Relaxed surfaces of FePd (C2/m)

Miller indices refer to the conventional cell with roughly a = 9.4 Å, b = 5.4 Å, c = 8.0 Å, beta = 126.1°. A slab's termination, or an adsorbate's site, needn't be the most stable one. Unless it was free, the lattice is the bulk crystal's, which may come from another functional.

A (001) slab (12 Fe and 12 Pd atoms, net moment 39.8 μB), relaxed in RPBE:
24
Lattice="5.4654 0 0 -2.7237 4.7383 0 0 0 25.2642" pbc="T T F"
Pd 0.004 1.58 7.165
Pd 2.736 1.579 7.151
Pd 1.374 3.947 7.165
Fe -1.36 3.949 7.367
Fe 2.735 0.016 9.305
Fe 5.463 0.002 9.316
Fe 1.386 2.36 9.295
Fe 4.091 2.359 9.305
Fe 4.101 0.789 11.393
Pd 0.001 3.162 11.421
Pd 1.382 0.795 11.485
Pd 2.741 3.144 11.485
Pd -0.089 1.619 13.779
Pd -1.432 3.991 13.843
Pd 1.294 4.008 13.779
Fe 2.657 1.625 13.871
Fe 1.296 2.413 15.948
Fe 2.668 0.055 15.959
Fe 5.372 0.054 15.969
Fe 4.023 2.398 15.959
Fe -0.071 3.203 17.897
Pd 1.289 0.835 18.099
Pd 4.022 0.835 18.113
Pd 2.66 3.205 18.099

A (001) slab with O added as an adsorbate (36 Fe, 1 O and 36 Pd atoms, net moment 118.3 μB), relaxed in RPBE with the first 36 atoms held:
73
Lattice="-8.1891 4.7383 0 -0.0179 -9.4766 0 0 0 25.2642" pbc="T T F"
Pd -4.109 -5.529 5.915
Pd -8.203 -3.159 5.915
Pd -5.471 -3.159 5.901
Pd -2.738 -3.159 5.915
Pd -0.006 -3.159 5.901
Pd -6.833 -0.791 5.915
Pd -1.368 -0.791 5.915
Pd -5.461 1.58 5.915
Pd -2.729 1.579 5.901
Fe -1.378 -5.527 6.117
Fe -4.102 -0.789 6.117
Fe -6.825 3.949 6.117
Fe -6.821 -2.378 8.045
Fe -1.356 -2.378 8.045
Fe -4.079 2.36 8.045
Fe -1.393 -7.117 8.055
Fe -5.472 -4.722 8.055
Fe -2.744 -4.737 8.066
Fe -4.116 -2.379 8.055
Fe -8.196 0.016 8.055
Fe -5.468 0.002 8.066
Fe -2.731 0.016 8.055
Fe -0.003 0.002 8.066
Fe -6.84 2.359 8.055
Fe -4.106 -3.949 10.143
Fe -6.829 0.789 10.143
Fe -1.364 0.789 10.143
Pd -2.743 -6.332 10.235
Pd -0.017 -6.315 10.171
Pd -6.825 -3.943 10.235
Pd -1.36 -3.943 10.235
Pd -5.466 -1.594 10.235
Pd -2.741 -1.576 10.171
Pd -4.084 0.795 10.235
Pd -8.19 3.144 10.235
Pd -5.465 3.162 10.171
Pd -0.11 -7.857 12.527
Pd -4.182 -5.471 12.531
Pd -2.824 -3.124 12.531
Pd -6.915 -0.727 12.527
Pd -1.444 -0.734 12.52
Pd -5.548 1.618 12.52
Fe -2.819 -7.85 12.623
Pd -6.911 -5.486 12.579
Pd -1.447 -5.488 12.61
Fe -5.549 -3.114 12.612
Fe -0.082 -3.121 12.623
Pd -4.172 -0.751 12.579
Fe -0.109 -9.421 14.702
Fe -1.447 -7.074 14.746
Fe -5.537 -4.686 14.695
Fe -2.829 -4.688 14.736
Fe -0.071 -4.697 14.746
Fe -6.891 -2.337 14.67
Fe -4.18 -2.341 14.695
Fe -1.432 -2.333 14.692
Fe -5.559 0.052 14.702
Fe -2.795 0.054 14.687
Fe -6.905 2.397 14.687
Fe -4.156 2.405 14.692
Fe -5.526 -6.272 16.621
Fe -2.8 -1.56 16.621
Fe -0.062 -6.289 16.827
Pd -6.929 -3.895 16.824
Pd -5.56 -1.528 16.824
Pd -0.052 -1.525 16.825
Pd -4.17 0.805 16.825
Pd -2.878 -6.284 16.897
Pd -4.214 -3.886 16.854
Pd -1.469 -3.849 16.897
Pd -1.456 0.795 16.851
Pd -6.88 0.866 16.851
O -1.145 -5.662 18.088

A (001) slab with O added as an adsorbate (36 Fe, 1 O and 36 Pd atoms, net moment 118.3 μB), relaxed in RPBE with the first 36 atoms held:
73
Lattice="-8.1891 4.7383 0 -0.0179 -9.4766 0 0 0 25.2642" pbc="T T F"
Pd -4.109 -5.529 5.915
Pd -8.203 -3.159 5.915
Pd -5.471 -3.159 5.901
Pd -2.738 -3.159 5.915
Pd -0.006 -3.159 5.901
Pd -6.833 -0.791 5.915
Pd -1.368 -0.791 5.915
Pd -5.461 1.58 5.915
Pd -2.729 1.579 5.901
Fe -1.378 -5.527 6.117
Fe -4.102 -0.789 6.117
Fe -6.825 3.949 6.117
Fe -6.821 -2.378 8.045
Fe -1.356 -2.378 8.045
Fe -4.079 2.36 8.045
Fe -1.393 -7.117 8.055
Fe -5.472 -4.722 8.055
Fe -2.744 -4.737 8.066
Fe -4.116 -2.379 8.055
Fe -8.196 0.016 8.055
Fe -5.468 0.002 8.066
Fe -2.731 0.016 8.055
Fe -0.003 0.002 8.066
Fe -6.84 2.359 8.055
Fe -4.106 -3.949 10.143
Fe -6.829 0.789 10.143
Fe -1.364 0.789 10.143
Pd -2.743 -6.332 10.235
Pd -0.017 -6.315 10.171
Pd -6.825 -3.943 10.235
Pd -1.36 -3.943 10.235
Pd -5.466 -1.594 10.235
Pd -2.741 -1.576 10.171
Pd -4.084 0.795 10.235
Pd -8.19 3.144 10.235
Pd -5.465 3.162 10.171
Pd -0.107 -7.862 12.528
Pd -4.186 -5.465 12.528
Pd -2.824 -3.118 12.534
Pd -6.915 -0.727 12.521
Pd -1.445 -0.736 12.534
Pd -5.557 1.619 12.521
Pd -1.448 -5.487 12.583
Fe -5.547 -3.11 12.62
Fe -0.094 -3.108 12.637
Pd -4.171 -0.749 12.589
Fe -2.81 1.62 12.62
Pd -6.895 3.99 12.583
Fe -1.47 -7.074 14.695
Fe -5.549 -4.677 14.695
Fe -2.804 -4.676 14.714
Fe -0.082 -4.676 14.703
Fe -6.917 -2.32 14.683
Fe -4.185 -2.349 14.7
Fe -1.455 -2.32 14.746
Fe -0.085 0.023 14.714
Fe -5.556 0.053 14.705
Fe -2.791 0.061 14.7
Fe -6.918 2.402 14.703
Fe -4.178 2.415 14.683
Fe -0.108 -6.253 16.625
Fe -5.564 3.21 16.625
Pd -1.453 -8.61 16.839
Pd -2.85 -6.281 16.826
Pd -6.924 -3.875 16.826
Pd -4.208 -3.926 16.839
Pd -5.546 -1.533 16.83
Fe -2.87 -1.502 16.807
Pd -6.884 0.821 16.849
Pd -4.177 0.834 16.83
Pd -1.435 -3.956 16.907
Pd -0.027 -1.523 16.907
O -1.785 -2.13 18.071

A (001) slab with O added as an adsorbate (36 Fe, 1 O and 36 Pd atoms, net moment 118.3 μB), relaxed in RPBE with the first 36 atoms held:
73
Lattice="-8.1891 4.7383 0 -0.0179 -9.4766 0 0 0 25.2642" pbc="T T F"
Pd -4.109 -5.529 5.915
Pd -8.203 -3.159 5.915
Pd -5.471 -3.159 5.901
Pd -2.738 -3.159 5.915
Pd -0.006 -3.159 5.901
Pd -6.833 -0.791 5.915
Pd -1.368 -0.791 5.915
Pd -5.461 1.58 5.915
Pd -2.729 1.579 5.901
Fe -1.378 -5.527 6.117
Fe -4.102 -0.789 6.117
Fe -6.825 3.949 6.117
Fe -6.821 -2.378 8.045
Fe -1.356 -2.378 8.045
Fe -4.079 2.36 8.045
Fe -1.393 -7.117 8.055
Fe -5.472 -4.722 8.055
Fe -2.744 -4.737 8.066
Fe -4.116 -2.379 8.055
Fe -8.196 0.016 8.055
Fe -5.468 0.002 8.066
Fe -2.731 0.016 8.055
Fe -0.003 0.002 8.066
Fe -6.84 2.359 8.055
Fe -4.106 -3.949 10.143
Fe -6.829 0.789 10.143
Fe -1.364 0.789 10.143
Pd -2.743 -6.332 10.235
Pd -0.017 -6.315 10.171
Pd -6.825 -3.943 10.235
Pd -1.36 -3.943 10.235
Pd -5.466 -1.594 10.235
Pd -2.741 -1.576 10.171
Pd -4.084 0.795 10.235
Pd -8.19 3.144 10.235
Pd -5.465 3.162 10.171
Pd -0.099 -7.855 12.547
Pd -4.188 -5.463 12.52
Pd -2.823 -3.118 12.517
Pd -6.907 -0.735 12.53
Pd -1.44 -0.724 12.533
Pd -5.552 1.62 12.517
Fe -2.816 -7.847 12.625
Pd -6.913 -5.481 12.595
Pd -1.447 -5.491 12.594
Fe -5.55 -3.108 12.626
Fe -0.08 -3.116 12.619
Pd -4.165 -0.743 12.584
Fe -0.099 -9.407 14.739
Fe -4.185 -7.059 14.676
Fe -1.435 -7.068 14.748
Fe -5.534 -4.666 14.705
Fe -2.83 -4.679 14.703
Fe -0.066 -4.658 14.683
Fe -6.914 -2.317 14.738
Fe -4.173 -2.333 14.689
Fe -1.443 -2.32 14.686
Fe -5.552 0.054 14.704
Fe -2.792 0.071 14.707
Fe -6.897 2.403 14.698
Fe -5.561 -6.244 16.626
Fe -2.793 -1.507 16.627
Pd -2.856 -6.257 16.836
Fe -0.078 -6.242 16.826
Pd -4.157 -3.877 16.84
Pd -1.444 -3.914 16.826
Pd -0.075 -1.563 16.839
Pd -5.5 -1.518 16.842
Pd -6.904 0.827 16.841
Pd -4.193 0.863 16.826
Pd -6.874 -3.942 16.904
Pd -1.477 0.795 16.916
O -0.095 -7.488 18.097

A (001) slab (36 Fe and 36 Pd atoms, net moment 118.4 μB), relaxed in RPBE with the first 36 atoms held:
72
Lattice="-8.1891 4.7383 0 -0.0179 -9.4766 0 0 0 25.2642" pbc="T T F"
Pd -4.109 -5.529 5.915
Pd -8.203 -3.159 5.915
Pd -5.471 -3.159 5.901
Pd -2.738 -3.159 5.915
Pd -0.006 -3.159 5.901
Pd -6.833 -0.791 5.915
Pd -1.368 -0.791 5.915
Pd -5.461 1.58 5.915
Pd -2.729 1.579 5.901
Fe -1.378 -5.527 6.117
Fe -4.102 -0.789 6.117
Fe -6.825 3.949 6.117
Fe -6.821 -2.378 8.045
Fe -1.356 -2.378 8.045
Fe -4.079 2.36 8.045
Fe -1.393 -7.117 8.055
Fe -5.472 -4.722 8.055
Fe -2.744 -4.737 8.066
Fe -4.116 -2.379 8.055
Fe -8.196 0.016 8.055
Fe -5.468 0.002 8.066
Fe -2.731 0.016 8.055
Fe -0.003 0.002 8.066
Fe -6.84 2.359 8.055
Fe -4.106 -3.949 10.143
Fe -6.829 0.789 10.143
Fe -1.364 0.789 10.143
Pd -2.743 -6.332 10.235
Pd -0.017 -6.315 10.171
Pd -6.825 -3.943 10.235
Pd -1.36 -3.943 10.235
Pd -5.466 -1.594 10.235
Pd -2.741 -1.576 10.171
Pd -4.084 0.795 10.235
Pd -8.19 3.144 10.235
Pd -5.465 3.162 10.171
Pd -0.1 -7.861 12.53
Pd -4.184 -5.472 12.528
Pd -2.825 -3.122 12.528
Pd -6.907 -0.734 12.53
Pd -1.442 -0.732 12.53
Pd -5.549 1.615 12.53
Pd -1.444 -5.489 12.589
Fe -5.544 -3.117 12.618
Fe -0.079 -3.118 12.618
Pd -4.168 -0.75 12.592
Fe -2.802 1.622 12.618
Pd -6.893 3.987 12.592
Fe -0.104 -9.425 14.722
Fe -1.453 -7.081 14.706
Fe -5.535 -4.686 14.706
Fe -2.828 -4.688 14.717
Fe -0.069 -4.688 14.706
Fe -6.904 -2.33 14.699
Fe -4.179 -2.343 14.706
Fe -1.44 -2.328 14.695
Fe -5.553 0.049 14.722
Fe -2.793 0.054 14.708
Fe -6.904 2.395 14.708
Fe -4.164 2.409 14.695
Fe -0.078 -6.279 16.642
Fe -2.805 -1.538 16.64
Fe -5.53 3.199 16.64
Pd -2.812 -6.276 16.846
Pd -1.443 -3.911 16.846
Pd -1.451 -8.643 16.865
Pd -6.907 -3.911 16.855
Pd -4.174 -3.909 16.863
Pd -5.535 -1.539 16.855
Pd -0.078 -1.539 16.853
Pd -6.902 0.827 16.865
Pd -4.17 0.834 16.853
